Relaxed structures: amorphous Al59Zr26Hf10Si5 oxynitride with 46% N

A learned potential made each cell by melting and quenching, and DFT then relaxed it at 0 K.

A cell of the glass, with its volume free (Al25Hf4N27O31Si2Zr11), relaxed in r2SCAN+rVV10:
100
Lattice="10.559 0 0 0 10.559 0 0 0 10.559" pbc="T T T"
O 8.567 1.285 0.086
Al 8.587 10.025 0.087
O 3.22 3.081 0.241
Al 5.282 5.875 0.395
N 1.917 8.827 0.445
Al 3.707 9.128 0.375
Zr 8.674 4.958 0.484
N 7.134 9.017 0.606
Al 1.727 4.186 0.739
N 10.481 3.551 0.832
Al 4.069 1.606 0.906
N 10.014 9.416 1.124
N 5.913 1.564 1.236
N 1.92 6.113 1.357
O 6.787 6.149 1.506
N 9.363 6.55 1.668
Al 7.855 7.637 1.658
Zr 0.783 0.226 1.943
O 4.701 5.042 1.897
Zr 0.563 7.75 1.944
O 4.495 9.389 1.899
O 2.83 1.095 2.187
N 8.246 3.764 2.331
Al 7.213 2.232 2.431
O 2.095 3.788 2.54
Zr 6.427 10.061 2.491
Al 10.059 3.215 2.631
O 7.917 0.737 2.923
Zr 3.116 5.602 3.019
O 1.444 9.356 3.12
Zr 6.509 4.869 3.229
O 7.622 8.463 3.206
Al 2.336 2.321 3.418
Al 9.416 5.868 3.421
N 0.365 1.707 3.5
O 6.161 2.92 3.677
N 3.828 7.429 3.745
Zr 3.459 9.39 3.699
O 10.405 4.456 3.92
N 10.389 7.321 4.041
N 5.209 10.449 4.242
N 7.902 5.831 4.461
Al 5.247 1.74 4.588
N 3.577 2.38 4.714
O 4.956 5.214 4.67
Al 4.98 6.993 5.105
N 2.169 5.411 5.179
Zr 8.38 8.013 5.165
Si 0.185 1.624 5.251
Si 0.731 4.489 5.394
O 6.189 8.165 5.416
Zr 1.092 7.327 5.596
O 2.484 8.807 5.606
N 1.053 2.928 5.836
O 6.351 1.495 5.949
O 1.051 0.425 6.027
O 9.295 1.445 5.998
Al 3.783 4.933 6.036
Al 8.348 5.255 6.214
O 8.017 9.794 6.248
Hf 5.976 10 6.244
Hf 2.821 1.98 6.557
N 10.278 5.216 6.579
N 10.167 8.284 6.644
O 4.472 6.471 6.771
O 7.992 6.869 6.832
N 3.907 0.209 7.105
N 7.258 4.171 7.193
Al 2.516 9.544 7.2
Hf 9.864 10.157 7.172
Zr 7.676 2.238 7.265
O 3.79 3.714 7.257
O 2.742 7.986 8.118
Al 4.457 7.598 8.154
N 5.663 9.011 8.228
Al 0.17 4.382 8.308
O 1.278 10.132 8.434
O 2.363 2.248 8.546
O 9.899 2.747 8.531
Zr 9.096 7.248 8.48
N 6.446 1.307 8.646
Al 4.966 0.191 8.694
Al 6.622 4.848 8.782
N 9.239 9.461 9.012
Al 3.328 3.773 9.065
O 9.559 5.341 9.235
N 1.798 4.861 9.291
Al 2.175 0.801 9.446
O 4.924 4.801 9.48
N 7.218 6.522 9.487
O 0.37 7.471 9.462
Al 6.341 8.152 9.746
Hf 2.199 6.839 9.919
Al 0.425 9.219 9.905
N 3.803 0.27 10.127
O 7.282 3.706 10.058
Al 10.05 2.208 10.189
N 4.478 7.446 10.171
Al 6.89 1.963 10.274
O 0.778 0.998 10.516

A cell of the glass, with its volume free (Al24Hf4N26O31Si2Zr11), relaxed in r2SCAN+rVV10:
98
Lattice="10.5888 0 0 0 10.5888 0 0 0 10.5888" pbc="T T T"
N 7.269 0.429 0.125
O 3.858 1.36 0.187
Zr 7.095 4.433 0.268
Al 9.692 6.463 0.334
Al 8.024 9.344 0.481
Al 0.128 9.005 0.595
N 0.135 2.955 0.679
Zr 9.155 1.467 0.838
Zr 2.185 2.484 0.893
N 3.172 4.303 0.928
Hf 5.109 7.854 0.91
N 5.685 5.901 0.987
Zr 1.975 6.124 1.123
Hf 5.558 1.163 1.151
O 0.358 7.434 1.349
O 8.844 5.371 1.535
N 9.551 10.069 1.55
N 6.063 3.03 1.712
O 7.07 8.502 1.702
Al 9.934 4.03 2.053
O 8.794 2.748 2.516
O 1.966 1.496 2.713
Zr 4.631 4.765 2.754
N 4.798 0.492 2.905
N 4.953 7.936 2.939
O 0.556 4.752 3.012
Al 7.189 3.207 3.114
Zr 7.077 6.979 3.149
N 2.595 6.302 3.158
Al 9.162 9.686 3.333
N 6.71 4.936 3.606
O 8.93 7.905 3.552
Al 3.554 1.573 3.741
O 7.619 10.497 3.937
N 3.914 3.347 3.964
Si 1.349 5.61 4.129
Zr 5.576 9.643 4.105
Al 0.943 1.106 4.188
Al 3.683 7.409 4.162
N 10.415 10.291 4.527
O 7.33 2.709 4.847
O 0.506 6.824 4.91
N 6.81 7.872 5.032
N 0.245 2.523 5.109
N 4.491 6.054 5.092
O 2.559 1.022 5.162
O 3.671 8.94 5.211
Al 7.45 1.009 5.331
Al 7.144 4.425 5.327
Al 3.726 4.467 5.442
N 1.897 4.86 5.641
Zr 9.039 7.442 5.581
O 5.737 0.517 5.671
O 8.545 5.416 5.66
Si 10.035 10.387 6.202
Zr 1.805 2.742 6.353
Hf 5.737 6.884 6.443
Al 9.673 2.645 6.508
N 8.777 1.012 6.644
Al 1.187 6.354 6.563
Al 2.609 9.566 6.636
O 3.868 3.271 6.796
O 6.192 4.812 6.765
N 9.385 8.957 6.848
N 0.928 10.451 7.189
Al 5.161 0.825 7.289
N 2.092 7.803 7.401
O 8.684 3.694 7.512
Al 8.63 5.465 7.525
O 7.567 6.978 7.483
N 10.249 6.442 7.551
O 6.002 2.243 7.903
N 0.462 2.77 7.912
Al 5.147 3.879 7.906
O 4.791 7.96 7.9
O 3.667 10.554 7.887
O 6.389 10.386 8.116
Zr 0.17 8.429 8.269
O 3.975 5.412 8.414
Al 0.555 1.039 8.591
Al 3.349 7.077 8.566
Hf 7.745 1.3 8.729
Al 5.492 9.189 8.928
Al 7.944 7.313 9.16
O 9.645 0.618 9.401
Zr 10.011 3.911 9.415
N 8.439 5.576 9.539
O 5.543 4.052 9.632
O 1.789 1.294 9.772
Al 2.991 10.557 9.801
O 6.629 8.228 9.875
O 1.441 9.384 10.02
N 8.274 2.852 10.054
N 9.313 8.207 10.054
Al 4.305 5.21 10.279
O 4.418 9.53 10.289
O 0.489 5.466 10.361
N 3.378 6.963 10.455

A cell of the glass, with its volume free (Al24Hf4N26O31Si2Zr11), relaxed in r2SCAN+rVV10:
98
Lattice="10.5359 0 0 0 10.5359 0 0 0 10.5359" pbc="T T T"
N 3.833 7.298 0.006
Zr 3.262 5.293 0.088
Al 6.849 9.269 0.334
N 1.903 0.492 0.442
O 9.367 4.034 0.541
Zr 8.58 5.981 0.622
Al 5.452 2.987 0.734
Al 8 1.691 0.797
Al 2.415 2.183 0.936
O 7.498 7.813 1.033
O 5.168 9.46 1.002
N 4.297 1.61 1.278
Al 1.124 6.748 1.292
O 7.425 0.044 1.397
O 4.796 4.518 1.385
O 1.693 8.344 1.622
O 9.464 1.545 1.72
O 6.886 2.657 1.766
Al 10.171 3.141 1.88
Zr 3.828 7.894 1.923
O 10.149 6.273 2.046
Al 1.914 10.05 1.965
N 1.416 3.255 2.078
O 2.568 5.945 2.124
O 7.632 5.74 2.53
Zr 5.203 0.444 2.611
Al 5.876 5.195 2.643
Al 7.247 7.488 2.836
O 0.594 0.047 3
Zr 9.024 10.391 2.958
N 3.465 9.777 3.066
Al 2.005 4.586 3.161
N 5.438 6.971 3.25
O 9.106 3.613 3.322
N 8.648 8.39 3.58
Al 7.437 2.796 3.685
O 7.357 0.93 3.796
N 5.985 3.964 3.939
Zr 9.466 5.504 3.956
O 4.726 1.46 4.289
O 2.94 3.679 4.4
N 0.926 5.321 4.606
O 3.102 7.312 4.572
Al 4.558 3.179 4.749
Zr 1.037 0.356 4.928
Si 4.755 7.069 4.92
Al 3.31 9.15 4.905
N 9.485 0.067 5.045
N 1.127 8.846 5.275
N 8.093 5.981 5.422
Zr 9.551 8.555 5.46
Al 7.92 0.928 5.624
Al 1.602 3.849 5.608
N 5.065 8.596 5.609
N 7.692 2.746 5.674
O 0.679 2.33 5.824
Al 1.555 7.056 5.753
Hf 6.707 4.55 5.86
N 3.013 0.128 5.988
Al 4.683 0.962 5.996
N 4.828 5.698 5.953
O 6.326 0.377 6.532
N 4.905 2.758 6.582
N 10.409 6.832 6.817
O 8.118 8.589 6.949
N 2.378 4.321 7.184
Si 3.654 5.579 7.217
O 8.748 1.035 7.363
Al 10.335 2.028 7.366
Zr 8.455 6.551 7.417
N 2.607 6.91 7.423
Hf 6.074 8.896 7.438
Al 2.415 10.386 7.695
Zr 6.877 2.328 7.839
N 7.338 4.412 7.939
O 0.839 0.782 8.075
O 10.264 3.603 8.179
Hf 3.713 3.028 8.32
Zr 0.821 5.578 8.273
O 6.528 7.087 8.334
O 3.42 1.038 8.507
O 4.293 9.219 8.467
N 4.391 5.074 8.717
O 1.774 9.153 8.843
Al 3.075 7.948 8.95
Al 8.449 0.277 8.997
Al 6.15 5.459 8.974
O 9.253 5.788 9.194
N 6.705 10.107 9.234
Al 8.872 3.82 9.312
N 5.433 2.359 9.499
N 8.222 2.063 9.58
Al 0.774 10.371 9.698
Hf 4.689 0.39 9.907
O 9.637 9.937 9.886
O 2.717 3.308 10.107
N 1.35 6.06 10.148
O 6.911 5.131 10.515

A cell of the glass, with its volume free (Al25Hf5N27O31Si2Zr10), relaxed in r2SCAN+rVV10:
100
Lattice="10.6136 0 0 0 10.6136 0 0 0 10.6136" pbc="T T T"
N 8.271 1.124 0.126
O 4.33 9.874 0.056
Al 2.562 10.185 0.126
N 9.437 8.846 0.195
N 5.238 2.548 0.413
Al 7.897 9.871 0.792
O 2.389 3.446 0.859
O 7.519 3.8 0.882
Al 4.882 6.394 0.856
Al 1.097 4.662 1.101
N 10.126 3.761 1.471
Hf 6.791 1.84 1.603
N 8.589 6.707 1.67
Si 9.598 8.15 1.793
N 6.394 10.533 1.757
N 2.46 10.248 1.958
N 5.473 7.646 2.066
O 4.302 5.364 2.234
Al 8.769 4.946 2.265
Hf 4.584 9.52 2.254
N 0.433 7.679 2.491
Zr 3.376 3.552 2.617
O 1.77 5.171 2.668
N 8.627 9.394 2.667
Al 1.681 8.902 2.991
O 3.934 1.64 3.068
Al 10.605 3.18 3.206
O 7.236 5.114 3.232
Al 4.33 6.788 3.346
Zr 7.179 7.238 3.4
Al 0.589 6.169 3.535
Al 2.285 0.81 3.575
Al 7.116 10.429 3.573
O 9.591 1.808 3.7
N 6.815 2.023 3.661
N 3.233 8.176 3.695
N 1.692 2.68 3.774
Al 9.698 10.557 3.829
N 9.911 4.826 3.873
N 0.819 10.209 4.111
Al 6.693 3.812 4.241
N 5.466 10.015 4.172
O 4.934 3.796 4.399
N 5.458 6.883 4.785
Al 8.18 1.878 4.921
Zr 4.828 1.384 5
N 8.331 0.082 5.088
O 0.724 6.789 5.223
N 8.118 7.596 5.243
N 3.175 0.118 5.352
Al 1.909 3.445 5.463
Zr 4.424 8.796 5.506
Al 9.536 4.457 5.639
O 2.805 5.15 5.643
N 7.923 3.576 5.718
Al 4.305 4.231 5.998
Al 9.758 7.286 5.974
O 3.377 2.723 6.114
Zr 1.416 9.852 6.067
Al 2.112 6.635 6.313
Al 8.206 9.394 6.373
O 6.057 1.885 6.517
N 0.393 3.608 6.469
O 2.575 8.296 6.453
Zr 6.508 6.727 6.564
O 6.4 9.133 6.611
N 10.1 8.877 6.755
O 9.538 5.76 6.859
N 5.601 4.824 7.129
Al 6.752 3.347 7.208
Hf 0.155 2.056 7.734
N 4.841 7.505 7.723
O 0.884 0.221 7.855
O 1.986 6.338 8.084
O 8.901 1.995 8.153
O 7.534 7.397 8.28
O 8.223 10.036 8.25
Zr 0.154 5.196 8.494
Hf 4.326 5.691 8.701
Hf 6.091 8.923 8.661
O 3.329 3.967 8.812
Zr 10.251 9.257 8.809
Al 7.621 0.989 8.947
O 5.921 0.433 8.965
O 6.944 3.128 9.012
O 10.247 7.225 8.976
N 0.578 3.113 9.374
O 9.049 4.966 9.546
Al 2.424 2.889 9.805
Al 1.9 7.198 9.774
O 1.624 8.961 9.815
O 2.917 1.179 9.879
Al 4.716 0.961 10.142
Zr 8.388 7.007 10.086
N 5.786 5.425 10.188
Zr 9.211 3.029 10.351
Si 6.218 3.815 10.363
O 1.052 5.78 10.413
O 3.544 6.846 10.355
O 6.944 8.578 10.45

A cell of the glass, with its volume free (Al24Hf4N26O31Si2Zr11), relaxed in r2SCAN+rVV10:
98
Lattice="10.558 0 0 0 10.558 0 0 0 10.558" pbc="T T T"
O 7.007 10.402 0.177
Zr 8.508 6.678 0.257
O 4.111 7.411 0.387
O 4.292 10.333 0.354
O 9.153 1.098 0.467
Zr 2.348 0.246 0.624
O 2.322 5.081 0.601
Al 10.238 2.467 0.669
N 1.572 8.873 0.692
Hf 5.622 1.201 1.137
Al 6.358 4.758 1.126
N 10.508 6.354 1.071
O 8.78 8.51 1.205
O 4.622 4.917 1.357
O 6.472 3.061 1.521
Al 8.353 10.306 1.479
O 1.169 1.778 1.576
Zr 2.867 3.304 1.737
N 7.875 5.426 2.016
Zr 3.194 6.6 2.046
Zr 0.163 8.402 2.083
Al 9.879 5.075 2.199
N 9.743 3.238 2.3
N 3.934 1.72 2.429
O 9.866 10.262 2.548
N 7.116 0.749 2.616
Hf 7.833 2.96 3.032
O 1.674 7.475 3.204
O 2.805 4.798 3.268
Zr 0.042 1.447 3.432
N 4.321 7.478 3.394
O 9.938 5.861 3.774
O 1.682 10.161 3.81
Al 8.16 5.757 3.875
Al 2.991 8.679 4.082
Si 7.261 0.609 4.333
Zr 3.366 1.283 4.434
O 4.162 9.966 4.416
N 8.656 1.655 4.569
O 7.396 7.148 4.573
Al 5.579 7.198 4.642
N 1.406 2.12 4.705
N 7.689 4.216 4.714
O 10.087 8.523 4.712
Al 3.616 4.789 4.838
O 5.892 1.305 5.047
Hf 0.925 6.571 5.065
O 5.232 5.505 5.155
N 7.268 9.744 5.184
O 3.995 3.145 5.289
Al 8.438 8.42 5.382
Al 0.845 9.571 5.36
N 2.093 8.274 5.702
Al 8.338 2.903 5.995
N 2.483 5.568 6.037
Al 6.579 4.793 6.087
O 5.014 8.054 6.067
Hf 5.406 10.042 6.093
Al 0.69 2.14 6.43
O 10.28 6.361 6.5
N 0.739 0.191 6.776
N 3.795 0.752 6.795
N 9.817 3.113 6.982
Zr 4.664 2.587 7.102
N 6.692 3.223 7.099
Zr 3.352 7.347 7.129
O 8.623 8.304 7.143
O 7.13 5.971 7.248
O 1.898 2.938 7.564
Al 2.368 4.687 7.616
Al 2.442 10.52 7.741
Al 9.756 7.119 7.931
O 6.052 9.804 8.049
N 4.039 4.146 8.29
Al 7.678 9.194 8.338
Al 10.485 10.315 8.408
N 4.901 6.925 8.521
N 3.087 8.954 8.538
O 8.727 0.059 8.606
Al 9.657 3.907 8.615
Si 6.512 6.441 8.658
O 0.139 8.511 8.732
N 2.035 6.235 8.852
Al 6.749 3.491 8.972
N 9.565 5.756 9.164
N 1.403 0.623 9.312
Al 1.789 2.449 9.283
O 8.373 2.958 9.419
N 7.234 7.789 9.461
Al 1.733 8.094 9.517
Al 7.874 1.199 9.743
O 6.128 1.953 9.682
Zr 5.018 8.778 9.666
Zr 4.044 5.473 9.847
N 0.439 3.53 9.924
N 6.495 5.142 9.861
Al 0.761 5.423 10.167
O 3.121 2.394 10.457

A cell of the glass, with its volume free (Al25Hf4N27O31Si2Zr11), relaxed in r2SCAN+rVV10:
100
Lattice="10.5905 0 0 0 10.5905 0 0 0 10.5905" pbc="T T T"
O 10.24 6.838 0.023
N 0.956 0.916 0.299
O 7.001 2.467 0.442
Al 5.925 4.023 0.496
Al 10.06 1.962 0.632
Zr 10.05 9.868 0.726
Zr 5.454 1.025 0.794
Zr 3.134 9.525 0.752
N 5.3 9.457 0.949
Zr 2.518 2.037 1.033
Hf 8.915 5.6 0.971
Zr 1.601 6.648 1.016
O 7.606 7.206 1.002
Hf 5.504 7.295 1.206
O 2.911 4.874 1.326
N 4.581 2.862 1.429
N 9.35 3.458 1.387
O 3.446 7.512 1.425
O 1.18 8.725 1.65
O 9.181 0.865 1.723
N 5.79 5.275 1.857
Al 7.916 2.076 2.014
N 3.347 0.467 2.172
O 0.387 5.5 2.173
Al 0 3.823 2.637
O 9.408 8.898 2.632
N 6.482 0.809 2.722
O 1.488 2.831 2.652
Al 8.015 7.813 2.663
Hf 4.318 4.211 2.956
Al 5.501 9.837 2.977
N 8.527 6.027 3.103
N 6.264 8.158 3.188
O 7.359 3.232 3.27
Al 7.032 4.98 3.265
Al 0.451 8.888 3.356
Al 2.842 0.407 3.907
Al 6.376 1.992 4.107
O 1.212 10.249 4.195
O 2.801 4.51 4.342
O 0.608 7.494 4.332
Al 1.59 3.166 4.433
O 4.796 2.661 4.458
N 10.402 3.687 4.515
N 5.768 5.265 4.527
Al 5.58 7.099 4.499
O 4.263 9.944 4.454
Zr 9.923 5.809 4.692
O 3.833 7.194 4.832
N 2.356 1.703 5.249
O 7.363 1.713 5.532
Al 3.054 5.758 5.736
Al 3.79 2.65 5.945
O 8.429 4.928 5.856
O 9.346 7.647 5.925
O 6.578 7.367 5.984
Al 1.181 0.418 6.105
Al 6.743 5.459 6.091
N 1.243 5.883 6.135
Zr 9.161 2.841 6.229
Zr 3.667 8.787 6.213
Al 0.529 7.636 6.293
N 1.62 9.11 6.647
N 10.18 1.115 6.838
O 3.414 4.28 6.821
Al 7.928 8.166 6.801
Zr 6.528 1.016 7.32
O 3.606 7.038 7.263
O 4.741 10.015 7.44
N 4.686 2.127 7.487
N 7.737 9.867 7.535
O 10.487 3.693 7.733
N 6.111 5.047 7.652
O 7.681 2.612 7.857
N 2.063 0.625 7.957
Al 4.801 3.942 7.968
Zr 1.102 5.31 8.04
O 0.078 7.018 8.073
Al 9.287 0.122 8.28
Al 3.838 0.734 8.405
Si 1.58 9.583 8.38
O 7.982 7.327 8.453
Hf 0.75 2.013 8.755
Al 6.769 6.027 8.98
Al 3.701 7.29 9.022
N 10.574 9.52 8.987
Al 9.6 7.893 9.232
O 6.216 0.581 9.405
N 2.727 8.841 9.394
N 9.387 1.687 9.543
Zr 6.704 9.15 9.497
Al 8.056 3.001 9.559
N 2.46 6.026 9.665
N 5.473 7.252 9.68
N 1.996 3.343 9.754
O 4.595 4.245 9.763
N 7.573 4.761 10.13
O 3.714 0.809 10.19
Si 3.034 4.558 10.283
N 8.48 9.243 10.289
